Relaxed structures from a DFT study of these cases:
- trichloro(cyclopentadienyl)hafnium adsorbed on a full inhibitor layer of aniline (bound by aniline → C6H6N* + ½ H2; 2.0 per nm²) on bare W(110)
- the reaction HfCpCl3 → Hf(C5H5)Cl2* + Cl* (HfCpCl3 = trichloro(cyclopentadienyl)hafnium) at a full inhibitor layer of aniline (bound by aniline → C6H6N* + ½ H2; 2.0 per nm²) on bare W(110)
- the reaction HfCpCl3 → C5H4Cl3Hf* + H* (by C-H scission; HfCpCl3 = trichloro(cyclopentadienyl)hafnium) at a full inhibitor layer of aniline (bound by aniline → C6H6N* + ½ H2; 2.0 per nm²) on bare W(110)
- trichloro(cyclopentadienyl)hafnium adsorbed on a full inhibitor layer of aniline (bound by aniline → C6H6N* + ½ H2; 2.0 per nm²), less one molecule per cell, on bare W(110)
- the reaction HfCpCl3 → Hf(C5H5)Cl2* + Cl* (HfCpCl3 = trichloro(cyclopentadienyl)hafnium) at a full inhibitor layer of aniline (bound by aniline → C6H6N* + ½ H2; 2.0 per nm²), less one molecule per cell, on bare W(110)

They can include metastable forms and reference structures, such as a clean host or a free molecule. Learned potentials proposed many of the starting structures, and made any amorphous part.

A slab (C23Cl3H23HfN3W84), relaxed in r2SCAN+rVV10 with the first 42 atoms held:
137
Lattice="12.9382 0 0 -5.9863 11.47 0 0 0 27.5" pbc="T T F"
W 3.862 0.273 6
W 11.586 0.819 6
W 6.373 1.365 6
W 1.159 1.912 6
W 8.883 2.458 6
W 3.669 3.004 6
W -1.545 3.55 6
W 6.179 4.096 6
W 0.965 4.643 6
W 8.69 5.189 6
W 3.476 5.735 6
W -1.738 6.281 6
W 5.986 6.827 6
W 0.772 7.374 6
W 8.497 7.92 6
W 3.283 8.466 6
W -1.931 9.012 6
W 5.793 9.558 6
W 0.579 10.104 6
W -4.635 10.651 6
W 3.09 11.197 6
W 0 0 8.235
W 7.724 0.546 8.235
W 2.51 1.092 8.235
W 10.235 1.639 8.235
W 5.021 2.185 8.235
W -0.193 2.731 8.235
W 7.531 3.277 8.235
W 2.317 3.823 8.235
W 10.042 4.37 8.235
W 4.828 4.916 8.235
W -0.386 5.462 8.235
W 7.338 6.008 8.235
W 2.124 6.554 8.235
W -3.09 7.101 8.235
W 4.635 7.647 8.235
W -0.579 8.193 8.235
W 7.145 8.739 8.235
W 1.931 9.285 8.235
W -3.283 9.832 8.235
W 4.441 10.378 8.235
W -0.772 10.924 8.235
W 6.374 1.341 10.45
W 0.944 4.63 10.439
W 8.483 7.942 10.438
W 3.848 0.269 10.47
W 11.585 0.817 10.481
W 1.173 1.912 10.489
W 8.865 2.457 10.459
W 3.688 3.011 10.493
W -1.572 3.543 10.468
W 6.188 4.086 10.458
W 8.695 5.212 10.456
W 3.475 5.728 10.467
W -1.707 6.279 10.462
W 5.967 6.819 10.485
W 0.781 7.388 10.462
W 3.303 8.496 10.48
W -1.95 8.992 10.483
W 5.797 9.581 10.493
W 0.57 10.092 10.496
W -4.634 10.666 10.463
W 3.095 11.196 10.511
W 7.508 3.294 12.527
W -0.411 5.428 12.613
W 7.375 5.979 12.65
W 2.143 6.572 12.561
W -3.105 7.01 12.616
W 4.683 7.616 12.607
W 7.159 8.716 12.583
W -0.782 10.916 12.61
W 0.06 0.01 12.713
W 7.612 0.551 12.728
W 2.556 1.062 12.69
W 10.193 1.622 12.677
W 5.014 2.174 12.653
W -0.179 2.755 12.723
W 2.246 3.933 12.696
W 10.079 4.359 12.723
W 1.968 9.255 12.699
W -3.259 9.858 12.687
W 4.969 4.894 12.809
W 4.458 10.443 12.827
W -0.545 8.19 12.864
N 3.754 1.845 14.342
N 10.059 2.984 14.409
N -0.486 6.614 14.413
C 8.754 7.072 14.543
C -4.198 8.554 14.541
C 11.144 2.088 14.602
C 3.781 3.243 14.609
C 2.636 5.416 14.558
C 4.012 6.036 14.592
C -1.73 7.251 14.63
C -2.909 6.401 14.707
C 10.727 0.668 14.752
C 0.539 1.479 14.838
C 2.533 3.962 14.801
C 5.802 11.14 14.834
C -0.439 2.548 14.877
H 7.855 6.551 14.91
H 4.064 7.087 14.909
H 7.774 8.971 14.877
C -3.026 9.354 14.868
Cl 3.165 9.504 14.865
C 0.207 0.098 14.955
H 9.258 2.759 14.993
C 5.048 3.839 14.96
C -1.706 8.681 14.957
H 4.128 1.246 15.088
H 1.548 1.718 15.143
C 5.135 5.244 15.057
H 1.871 5.967 15.11
H 0.212 6.864 15.106
H -2.825 5.419 15.166
Hf 0.518 10.11 15.239
Cl 7.588 0.915 15.264
H 5.859 3.202 15.298
H 5.578 10.189 15.304
H 9.866 0.51 15.391
H -5.045 10.908 15.395
H -0.282 3.407 15.52
H 5.986 5.721 15.52
H -3.157 10.216 15.51
H 1.832 3.607 15.55
H -1.198 8.878 15.926
H 1.942 7.668 16.265
Cl -1.178 11.399 16.498
C 1.251 8.277 16.833
H -0.416 6.856 17.288
H 2.54 10.05 17.372
C 0.108 7.775 17.521
C 1.609 9.512 17.487
C -0.253 8.68 18.518
C 0.664 9.745 18.496
H 0.624 10.626 19.12
H -1.122 8.607 19.156

A slab (C23Cl3H23HfN3W84), relaxed in r2SCAN+rVV10 with the first 42 atoms held:
137
Lattice="12.9382 0 0 -5.9863 11.47 0 0 0 27.5" pbc="T T F"
W 3.862 0.273 6
W 11.586 0.819 6
W 6.373 1.365 6
W 1.159 1.912 6
W 8.883 2.458 6
W 3.669 3.004 6
W -1.545 3.55 6
W 6.179 4.096 6
W 0.965 4.643 6
W 8.69 5.189 6
W 3.476 5.735 6
W -1.738 6.281 6
W 5.986 6.827 6
W 0.772 7.374 6
W 8.497 7.92 6
W 3.283 8.466 6
W -1.931 9.012 6
W 5.793 9.558 6
W 0.579 10.104 6
W -4.635 10.651 6
W 3.09 11.197 6
W 0 0 8.235
W 7.724 0.546 8.235
W 2.51 1.092 8.235
W 10.235 1.639 8.235
W 5.021 2.185 8.235
W -0.193 2.731 8.235
W 7.531 3.277 8.235
W 2.317 3.823 8.235
W 10.042 4.37 8.235
W 4.828 4.916 8.235
W -0.386 5.462 8.235
W 7.338 6.008 8.235
W 2.124 6.554 8.235
W -3.09 7.101 8.235
W 4.635 7.647 8.235
W -0.579 8.193 8.235
W 7.145 8.739 8.235
W 1.931 9.285 8.235
W -3.283 9.832 8.235
W 4.441 10.378 8.235
W -0.772 10.924 8.235
W 6.374 1.344 10.445
W 0.944 4.628 10.438
W 8.482 7.943 10.438
W 3.845 0.271 10.467
W 11.585 0.816 10.484
W 1.171 1.911 10.49
W 8.866 2.459 10.458
W 3.688 3.011 10.493
W -1.572 3.542 10.467
W 6.189 4.087 10.457
W 8.695 5.212 10.455
W 3.474 5.729 10.469
W -1.707 6.28 10.462
W 5.966 6.82 10.484
W 0.781 7.389 10.463
W 3.304 8.496 10.48
W -1.951 8.994 10.483
W 5.797 9.579 10.497
W 0.573 10.091 10.49
W -4.633 10.665 10.466
W 3.096 11.195 10.508
W 7.511 3.298 12.526
W -0.409 5.422 12.614
W 2.137 6.577 12.561
W -3.107 7.012 12.61
W 4.684 7.619 12.611
W 7.164 8.713 12.587
W -0.783 10.924 12.597
W 0.058 0.004 12.718
W 7.616 0.557 12.712
W 2.554 1.06 12.693
W 10.192 1.626 12.674
W 5.011 2.174 12.654
W -0.179 2.753 12.726
W 2.247 3.931 12.693
W 10.079 4.362 12.726
W 7.375 5.98 12.65
W 1.977 9.264 12.698
W -3.253 9.854 12.701
W 4.97 4.892 12.803
W 4.456 10.438 12.829
W -0.55 8.2 12.874
N 3.751 1.842 14.347
N 10.053 2.981 14.408
N -0.471 6.605 14.397
C 2.651 5.419 14.539
C 8.764 7.056 14.544
C 11.134 2.081 14.603
C 3.781 3.241 14.61
C 4.028 6.035 14.574
C -1.72 7.227 14.621
C -4.182 8.538 14.566
C -2.899 6.375 14.687
C 10.71 0.663 14.751
C 2.536 3.97 14.798
C 5.779 11.13 14.833
C 0.526 1.465 14.85
C -0.448 2.537 14.881
H 7.865 6.533 14.91
H 4.079 7.092 14.883
H 7.793 8.956 14.904
C -3.006 9.326 14.894
C 0.188 0.084 14.961
H 9.249 2.756 14.989
C 5.051 3.836 14.957
C 5.145 5.241 15.048
C -1.69 8.644 14.981
Cl 3.032 9.524 14.957
H 4.129 1.246 15.093
H 1.888 5.995 15.068
Cl 7.559 0.936 15.238
H 1.535 1.702 15.159
H -2.815 5.396 15.153
H 0.189 6.775 15.161
Hf 0.447 10.129 15.152
H 5.859 3.198 15.298
H 5.547 10.179 15.301
H 9.845 0.509 15.385
H -5.068 10.891 15.402
H -0.29 3.399 15.52
H 1.83 3.622 15.546
H 5.998 5.715 15.511
H -3.133 10.194 15.53
H -1.161 8.811 15.954
H 2.453 7.485 16.514
Cl -1.145 11.427 16.538
C 1.476 7.654 16.938
H 0.738 5.607 17.279
C 0.916 8.949 17.255
C 0.6 6.677 17.384
H 1.551 9.803 17.506
C -0.496 7.313 18.032
C -0.296 8.678 17.996
H -0.94 9.432 18.422
H -1.348 6.81 18.469

A slab (C23Cl3H23HfN3W84), relaxed in r2SCAN+rVV10 with the first 42 atoms held:
137
Lattice="12.9382 0 0 -5.9863 11.47 0 0 0 27.5" pbc="T T F"
W 3.862 0.273 6
W 11.586 0.819 6
W 6.373 1.365 6
W 1.159 1.912 6
W 8.883 2.458 6
W 3.669 3.004 6
W -1.545 3.55 6
W 6.179 4.096 6
W 0.965 4.643 6
W 8.69 5.189 6
W 3.476 5.735 6
W -1.738 6.281 6
W 5.986 6.827 6
W 0.772 7.374 6
W 8.497 7.92 6
W 3.283 8.466 6
W -1.931 9.012 6
W 5.793 9.558 6
W 0.579 10.104 6
W -4.635 10.651 6
W 3.09 11.197 6
W 0 0 8.235
W 7.724 0.546 8.235
W 2.51 1.092 8.235
W 10.235 1.639 8.235
W 5.021 2.185 8.235
W -0.193 2.731 8.235
W 7.531 3.277 8.235
W 2.317 3.823 8.235
W 10.042 4.37 8.235
W 4.828 4.916 8.235
W -0.386 5.462 8.235
W 7.338 6.008 8.235
W 2.124 6.554 8.235
W -3.09 7.101 8.235
W 4.635 7.647 8.235
W -0.579 8.193 8.235
W 7.145 8.739 8.235
W 1.931 9.285 8.235
W -3.283 9.832 8.235
W 4.441 10.378 8.235
W -0.772 10.924 8.235
W 0.947 4.633 10.438
W 8.485 7.941 10.44
W -4.635 10.663 10.448
W 3.847 0.268 10.46
W 11.589 0.829 10.461
W 6.37 1.337 10.458
W 1.172 1.917 10.477
W 8.857 2.455 10.463
W 3.691 3.011 10.49
W -1.574 3.543 10.469
W 6.188 4.084 10.457
W 8.698 5.207 10.453
W 3.478 5.734 10.474
W -1.71 6.279 10.46
W 5.971 6.815 10.474
W 0.779 7.389 10.473
W 3.299 8.492 10.495
W -1.947 8.988 10.488
W 5.792 9.574 10.489
W 0.568 10.089 10.506
W 3.087 11.196 10.511
W 7.504 3.287 12.526
W -0.42 5.424 12.618
W 7.368 5.984 12.638
W 2.119 6.551 12.568
W -3.097 7 12.614
W 7.174 8.724 12.573
W -0.778 10.916 12.604
W 0.069 0.018 12.696
W 2.541 1.044 12.656
W 10.192 1.626 12.673
W 5 2.182 12.661
W -0.175 2.756 12.717
W 2.26 3.925 12.689
W 10.068 4.358 12.724
W 4.652 7.623 12.67
W -3.259 9.854 12.684
W 4.504 10.478 12.729
W 7.608 0.517 12.773
W 4.971 4.93 12.804
W 1.94 9.269 12.762
W -0.545 8.184 12.908
N 3.691 1.747 14.317
N 10.033 2.969 14.414
N -0.524 6.583 14.434
C 8.717 7.076 14.521
C -4.233 8.561 14.525
Cl 3.683 9.112 14.527
C 11.119 2.076 14.612
C 3.742 3.129 14.609
C 2.676 5.336 14.581
C 10.729 0.644 14.74
C 4.051 5.916 14.695
C -2.952 6.395 14.711
C -1.766 7.232 14.653
C 0.528 1.514 14.849
C 2.525 3.89 14.804
C 5.835 11.147 14.821
C 0.225 0.129 14.945
C -0.47 2.555 14.881
C 5.048 3.68 14.886
H 7.809 6.562 14.877
H 7.745 8.982 14.877
C -3.053 9.351 14.852
H 4.071 1.133 15.046
H 9.224 2.736 14.984
C -1.737 8.666 14.982
C 5.168 5.081 15.058
H 1.894 5.909 15.088
H 0.186 6.811 15.118
H 4.13 6.917 15.098
H 1.531 1.762 15.155
H 5.841 3.015 15.216
H 10.05 5.407 15.163
Cl 7.569 0.832 15.31
H 5.642 10.193 15.291
H 9.861 0.447 15.359
Hf 0.403 10.039 15.395
H -5.015 10.947 15.374
H -0.325 3.432 15.503
H 1.789 3.548 15.523
H 6.035 5.508 15.539
H -3.189 10.215 15.49
H -1.316 8.862 15.996
H 2.411 7.581 16.141
Cl 4.66 0.008 16.535
C 1.821 8.304 16.676
H 3.19 10.059 16.886
H -0.059 7.183 17.104
C 2.237 9.597 17.083
C 0.53 8.085 17.197
C 1.194 10.171 17.838
C 0.141 9.239 17.907
H 1.186 11.165 18.257
H -0.811 9.397 18.387

A slab (C23Cl3H23HfN3W84), relaxed in r2SCAN+rVV10 with the first 42 atoms held:
137
Lattice="12.9382 0 0 -5.9863 11.47 0 0 0 27.5" pbc="T T F"
W 3.862 0.273 6
W 11.586 0.819 6
W 6.373 1.365 6
W 1.159 1.912 6
W 8.883 2.458 6
W 3.669 3.004 6
W -1.545 3.55 6
W 6.179 4.096 6
W 0.965 4.643 6
W 8.69 5.189 6
W 3.476 5.735 6
W -1.738 6.281 6
W 5.986 6.827 6
W 0.772 7.374 6
W 8.497 7.92 6
W 3.283 8.466 6
W -1.931 9.012 6
W 5.793 9.558 6
W 0.579 10.104 6
W -4.635 10.651 6
W 3.09 11.197 6
W 0 0 8.235
W 7.724 0.546 8.235
W 2.51 1.092 8.235
W 10.235 1.639 8.235
W 5.021 2.185 8.235
W -0.193 2.731 8.235
W 7.531 3.277 8.235
W 2.317 3.823 8.235
W 10.042 4.37 8.235
W 4.828 4.916 8.235
W -0.386 5.462 8.235
W 7.338 6.008 8.235
W 2.124 6.554 8.235
W -3.09 7.101 8.235
W 4.635 7.647 8.235
W -0.579 8.193 8.235
W 7.145 8.739 8.235
W 1.931 9.285 8.235
W -3.283 9.832 8.235
W 4.441 10.378 8.235
W -0.772 10.924 8.235
W 0.947 4.633 10.435
W -1.726 6.266 10.438
W 8.474 7.945 10.439
W 3.858 0.253 10.501
W 11.599 0.832 10.465
W 6.381 1.341 10.451
W 1.189 1.913 10.503
W 8.863 2.463 10.45
W 3.696 3.009 10.509
W -1.566 3.545 10.462
W 6.169 4.09 10.458
W 8.675 5.199 10.453
W 3.479 5.728 10.466
W 5.953 6.815 10.481
W 0.775 7.4 10.453
W 3.291 8.496 10.502
W -1.954 8.992 10.483
W 5.79 9.585 10.481
W 0.578 10.096 10.5
W -4.627 10.661 10.461
W 3.091 11.195 10.522
W 7.507 3.312 12.545
W 2.129 6.543 12.544
W 5.033 2.138 12.639
W -0.455 5.427 12.615
W 7.349 5.968 12.637
W -3.119 6.995 12.584
W 4.666 7.663 12.64
W 7.151 8.716 12.576
W -0.73 10.834 12.633
W 0.087 0.029 12.703
W 7.658 0.507 12.73
W 2.584 1.056 12.713
W 10.225 1.643 12.653
W -0.17 2.769 12.73
W 2.232 3.948 12.731
W 10.072 4.349 12.713
W -0.545 8.123 12.653
W 4.53 10.403 12.725
W 4.91 4.902 12.831
W -3.264 9.854 12.798
W 2.066 9.384 12.98
H 1.151 7.878 13.522
N 3.785 1.967 14.351
N 10.112 3.041 14.405
N -0.683 6.772 14.36
C 8.538 7.126 14.472
C 11.161 2.118 14.592
C 3.738 3.391 14.582
C 2.483 5.495 14.587
C 3.843 6.164 14.562
C -1.953 7.373 14.596
C 8.404 8.611 14.583
C 10.688 0.71 14.679
C -3.097 6.517 14.725
C 5.764 11.163 14.681
Cl 7.341 2.021 14.782
C 2.447 4.034 14.832
H 7.686 6.518 14.834
H 3.849 7.235 14.828
C 0.166 0.097 14.931
C 0.533 1.471 14.87
C -0.425 2.549 14.889
C -2.087 8.81 14.855
H 9.322 2.85 15.015
C 4.94 4.052 15.044
H 7.454 8.954 15.017
C -3.373 9.387 14.99
H 4.137 1.412 15.133
C 4.965 5.442 15.106
H 0.01 6.923 15.085
C 2.217 9.032 15.145
H 5.552 10.167 15.054
H 1.541 1.688 15.199
H 9.941 5.531 15.167
H 1.726 6.025 15.168
H -1.294 9.377 15.313
H 9.892 0.576 15.414
H -5.139 10.882 15.401
H -0.266 3.419 15.516
H 5.741 3.468 15.464
H 1.798 3.647 15.612
H 5.789 5.972 15.565
H -3.456 10.259 15.625
H 0.1 8.566 15.677
H 4.241 9.696 15.825
Hf 1.524 11.133 15.84
C 1.087 8.807 16.006
C 3.236 9.428 16.081
Cl -0.763 11.438 16.543
C 1.389 9.104 17.355
C 2.739 9.476 17.399
Cl 8.56 1.09 17.513
H 0.7 9.078 18.185
H 3.286 9.805 18.269

A slab (C18H18N3W84), relaxed in r2SCAN+rVV10 with the first 42 atoms held:
123
Lattice="12.9382 0 0 -5.9863 11.47 0 0 0 22.5" pbc="T T F"
W 3.862 0.273 6
W 11.586 0.819 6
W 6.373 1.365 6
W 1.159 1.912 6
W 8.883 2.458 6
W 3.669 3.004 6
W -1.545 3.55 6
W 6.179 4.096 6
W 0.965 4.643 6
W 8.69 5.189 6
W 3.476 5.735 6
W -1.738 6.281 6
W 5.986 6.827 6
W 0.772 7.374 6
W 8.497 7.92 6
W 3.283 8.466 6
W -1.931 9.012 6
W 5.793 9.558 6
W 0.579 10.104 6
W -4.635 10.651 6
W 3.09 11.197 6
W 0 0 8.235
W 7.724 0.546 8.235
W 2.51 1.092 8.235
W 10.235 1.639 8.235
W 5.021 2.185 8.235
W -0.193 2.731 8.235
W 7.531 3.277 8.235
W 2.317 3.823 8.235
W 10.042 4.37 8.235
W 4.828 4.916 8.235
W -0.386 5.462 8.235
W 7.338 6.008 8.235
W 2.124 6.554 8.235
W -3.09 7.101 8.235
W 4.635 7.647 8.235
W -0.579 8.193 8.235
W 7.145 8.739 8.235
W 1.931 9.285 8.235
W -3.283 9.832 8.235
W 4.441 10.378 8.235
W -0.772 10.924 8.235
W 0.945 4.636 10.449
W 0.78 7.382 10.441
W 3.846 0.262 10.504
W 11.598 0.825 10.456
W 6.381 1.35 10.452
W 1.178 1.917 10.484
W 8.881 2.481 10.461
W 3.696 3.01 10.506
W -1.562 3.542 10.466
W 6.191 4.087 10.468
W 8.696 5.226 10.475
W 3.477 5.724 10.478
W -1.734 6.273 10.463
W 5.972 6.819 10.487
W 8.492 7.952 10.478
W 3.292 8.466 10.457
W -1.949 8.995 10.488
W 5.793 9.571 10.478
W 0.568 10.09 10.469
W -4.638 10.665 10.471
W 3.095 11.199 10.464
W 7.539 3.274 12.549
W -0.42 5.453 12.549
W 7.694 0.536 12.615
W 10.207 1.578 12.646
W 2.133 6.583 12.591
W 7.1 8.747 12.609
W 1.973 9.295 12.608
W 4.387 10.332 12.647
W -0.743 10.899 12.594
W -0.005 0.084 12.712
W 2.521 1.072 12.704
W 5.013 2.16 12.7
W -0.173 2.769 12.737
W 2.236 3.921 12.703
W 7.399 5.996 12.668
W -3.068 7.045 12.699
W 4.658 7.636 12.659
W -0.499 8.151 12.715
W 10.056 4.324 12.815
W 4.98 4.909 12.803
W -3.304 9.894 12.814
N 3.729 1.804 14.413
C 10.969 0.223 14.554
C 2.602 5.394 14.573
C 3.974 6.026 14.589
C 8.64 7.361 14.642
C 8.324 8.815 14.585
C 3.766 3.212 14.655
N -0.589 7.689 14.738
C 12.413 0.18 14.843
C 10.188 1.439 14.825
C 10.891 2.694 14.757
C 2.517 3.934 14.818
N 10.204 3.918 14.824
C -1.929 8.067 14.771
H 7.271 9.063 14.827
H 4.446 10.756 14.832
C 0.131 1.467 14.878
C -0.591 2.718 14.898
C -2.912 7.026 14.891
H 4.014 7.084 14.906
C 5.031 3.831 14.967
C 5.11 5.242 15.045
C -2.291 9.473 14.958
C -3.659 9.807 15.047
H 1.812 5.955 15.086
H 7.893 6.704 15.102
H 4.126 1.233 15.154
H 9.217 1.379 15.305
H 1.142 1.496 15.271
H 5.862 3.215 15.293
H -2.612 6.083 15.326
H 0.028 8.258 15.309
H -0.186 3.565 15.444
H 9.365 3.861 15.392
H -1.524 10.131 15.363
H 1.804 3.551 15.541
H 5.96 5.727 15.504
H -3.992 10.732 15.495
H 6.786 10.879 15.52

A slab (C23Cl3H23HfN3W84), relaxed in r2SCAN+rVV10 with the first 42 atoms held:
137
Lattice="12.9382 0 0 -5.9863 11.47 0 0 0 27.5" pbc="T T F"
W 3.862 0.273 6
W 11.586 0.819 6
W 6.373 1.365 6
W 1.159 1.912 6
W 8.883 2.458 6
W 3.669 3.004 6
W -1.545 3.55 6
W 6.179 4.096 6
W 0.965 4.643 6
W 8.69 5.189 6
W 3.476 5.735 6
W -1.738 6.281 6
W 5.986 6.827 6
W 0.772 7.374 6
W 8.497 7.92 6
W 3.283 8.466 6
W -1.931 9.012 6
W 5.793 9.558 6
W 0.579 10.104 6
W -4.635 10.651 6
W 3.09 11.197 6
W 0 0 8.235
W 7.724 0.546 8.235
W 2.51 1.092 8.235
W 10.235 1.639 8.235
W 5.021 2.185 8.235
W -0.193 2.731 8.235
W 7.531 3.277 8.235
W 2.317 3.823 8.235
W 10.042 4.37 8.235
W 4.828 4.916 8.235
W -0.386 5.462 8.235
W 7.338 6.008 8.235
W 2.124 6.554 8.235
W -3.09 7.101 8.235
W 4.635 7.647 8.235
W -0.579 8.193 8.235
W 7.145 8.739 8.235
W 1.931 9.285 8.235
W -3.283 9.832 8.235
W 4.441 10.378 8.235
W -0.772 10.924 8.235
W 6.374 1.344 10.436
W 8.865 2.461 10.448
W 3.849 0.273 10.476
W 11.585 0.816 10.478
W 1.166 1.908 10.499
W 3.678 3.01 10.502
W -1.579 3.539 10.464
W 6.18 4.077 10.45
W 0.932 4.637 10.455
W 8.703 5.218 10.472
W 3.465 5.729 10.471
W -1.731 6.285 10.466
W 5.97 6.814 10.479
W 0.782 7.393 10.453
W 8.501 7.936 10.467
W 3.294 8.481 10.488
W -1.935 8.996 10.453
W 5.805 9.566 10.504
W 0.581 10.09 10.471
W -4.633 10.66 10.469
W 3.089 11.193 10.5
W 7.491 3.264 12.512
W -0.446 5.423 12.571
W 7.363 5.97 12.619
W 2.095 6.579 12.595
W 4.699 7.62 12.627
W 7.183 8.658 12.613
W -0.754 10.909 12.564
W 7.643 0.549 12.667
W 2.552 1.088 12.708
W 10.185 1.63 12.667
W 4.996 2.156 12.665
W -0.188 2.733 12.741
W 2.226 3.93 12.718
W 10.07 4.339 12.705
W -0.542 8.177 12.745
W 1.969 9.263 12.699
W -3.262 9.838 12.709
W -5.927 11.446 12.714
W 4.948 4.876 12.775
W -3.082 7.052 12.788
W 4.487 10.399 12.751
N 3.787 1.842 14.41
N 10.042 3.01 14.425
C 4.063 6.052 14.546
C -1.54 9.683 14.455
C 11.078 2.062 14.638
C 3.822 3.253 14.644
C 2.681 5.439 14.565
C 10.613 0.664 14.745
C -1.601 7.232 14.706
C -3.711 8.56 14.749
H -0.985 10.614 14.732
C 2.572 3.981 14.823
H 4.123 7.119 14.836
C -2.97 9.805 14.825
C 5.646 11.088 14.764
C 0.464 1.355 14.863
C -0.478 2.465 14.888
C 5.095 3.859 14.948
C -3.068 7.248 14.91
C -0.81 8.463 14.909
C -5.912 11.454 14.947
H 9.212 2.788 14.967
C 5.205 5.268 14.993
H 1.914 6.026 15.089
H -1.129 6.325 15.099
H 8.185 8.583 15.092
Cl 2.678 9.415 15.081
H 4.166 1.283 15.177
H 1.476 1.569 15.192
H 5.375 10.121 15.186
H 9.718 0.497 15.333
H 5.918 3.226 15.264
Cl 7.399 0.921 15.377
H 6.085 5.755 15.397
H -5.227 10.748 15.392
H -0.286 3.305 15.548
H -3.263 10.589 15.515
H 1.872 3.621 15.573
H 9.423 6.518 15.575
N -0.025 8.594 16.067
H 0.245 7.685 16.428
Hf 0.857 10.319 16.726
Cl 4.794 0.099 17.222
H 3.856 10.428 17.602
H 2.715 8.002 17.743
C 2.92 10.195 18.088
C 2.315 8.913 18.162
C 2.068 11.116 18.737
H 8.214 0.711 18.817
C 1.09 9.049 18.856
H 0.381 8.262 19.061
C 0.936 10.409 19.209
H 0.087 10.84 19.712

A slab (C23Cl3H23HfN3W84), relaxed in r2SCAN+rVV10 with the first 42 atoms held:
137
Lattice="12.9382 0 0 -5.9863 11.47 0 0 0 27.5" pbc="T T F"
W 3.862 0.273 6
W 11.586 0.819 6
W 6.373 1.365 6
W 1.159 1.912 6
W 8.883 2.458 6
W 3.669 3.004 6
W -1.545 3.55 6
W 6.179 4.096 6
W 0.965 4.643 6
W 8.69 5.189 6
W 3.476 5.735 6
W -1.738 6.281 6
W 5.986 6.827 6
W 0.772 7.374 6
W 8.497 7.92 6
W 3.283 8.466 6
W -1.931 9.012 6
W 5.793 9.558 6
W 0.579 10.104 6
W -4.635 10.651 6
W 3.09 11.197 6
W 0 0 8.235
W 7.724 0.546 8.235
W 2.51 1.092 8.235
W 10.235 1.639 8.235
W 5.021 2.185 8.235
W -0.193 2.731 8.235
W 7.531 3.277 8.235
W 2.317 3.823 8.235
W 10.042 4.37 8.235
W 4.828 4.916 8.235
W -0.386 5.462 8.235
W 7.338 6.008 8.235
W 2.124 6.554 8.235
W -3.09 7.101 8.235
W 4.635 7.647 8.235
W -0.579 8.193 8.235
W 7.145 8.739 8.235
W 1.931 9.285 8.235
W -3.283 9.832 8.235
W 4.441 10.378 8.235
W -0.772 10.924 8.235
W 6.378 1.344 10.434
W 8.87 2.467 10.446
W 0.78 7.386 10.444
W 3.848 0.274 10.476
W 11.582 0.815 10.489
W 1.166 1.907 10.498
W 3.679 3.008 10.501
W -1.579 3.54 10.466
W 6.183 4.077 10.453
W 0.933 4.636 10.455
W 8.701 5.221 10.472
W 3.465 5.726 10.468
W -1.731 6.287 10.468
W 5.971 6.817 10.483
W 8.501 7.938 10.472
W 3.297 8.482 10.49
W -1.938 8.996 10.452
W 5.807 9.572 10.51
W 0.573 10.082 10.454
W -4.635 10.662 10.472
W 3.093 11.196 10.499
W 7.497 3.255 12.52
W 7.659 0.541 12.608
W -0.448 5.43 12.575
W 7.366 5.973 12.618
W 2.096 6.565 12.588
W 4.7 7.604 12.625
W 7.173 8.674 12.616
W -0.747 10.913 12.556
W 2.555 1.083 12.705
W 10.177 1.627 12.693
W 5.007 2.149 12.673
W -0.188 2.737 12.736
W 2.232 3.922 12.713
W 10.07 4.35 12.701
W -0.542 8.185 12.737
W 1.955 9.246 12.656
W -3.261 9.84 12.706
W -5.944 11.448 12.738
W 4.948 4.876 12.775
W -3.083 7.062 12.797
W 4.459 10.413 12.826
N 3.791 1.823 14.42
N 10.034 3.044 14.431
C -1.503 9.716 14.519
C 2.691 5.42 14.561
C 4.069 6.037 14.558
C 11.066 2.099 14.662
C 3.832 3.235 14.653
C -1.568 7.262 14.741
C 10.61 0.703 14.802
C 2.581 3.962 14.819
C -3.678 8.586 14.776
C -2.939 9.828 14.837
H -0.927 10.636 14.773
C 5.657 11.138 14.842
C 0.465 1.419 14.861
C -0.489 2.515 14.889
H 4.128 7.097 14.86
C -3.031 7.277 14.929
C -0.761 8.485 14.885
Cl 3.048 9.471 14.853
C 0.087 0.047 14.964
H 9.198 2.83 14.969
C 5.104 3.841 14.953
C 5.213 5.251 14.997
H 1.918 5.998 15.086
H -1.094 6.355 15.127
H 8.219 8.611 15.119
H 4.191 1.266 15.173
H 1.477 1.643 15.176
H 5.933 3.21 15.254
H 5.419 10.194 15.318
H 9.705 0.538 15.379
H 6.095 5.737 15.399
H -5.207 10.824 15.419
H -0.297 3.37 15.529
H -3.269 10.633 15.483
H 1.879 3.61 15.571
H 9.456 6.539 15.583
Cl 7.165 0.718 15.826
N 0.172 8.587 15.949
H 0.707 7.729 16.036
Hf 0.547 10.216 17.09
H 2.842 8.07 17.372
H 3.597 10.625 17.639
Cl -1.578 11.003 17.794
C 2.376 8.8 18.016
C 2.781 10.149 18.162
C 1.241 8.591 18.837
H 0.686 7.671 18.932
C 1.9 10.773 19.076
H 7.908 0.342 19.368
C 0.947 9.811 19.493
H 0.123 9.987 20.164
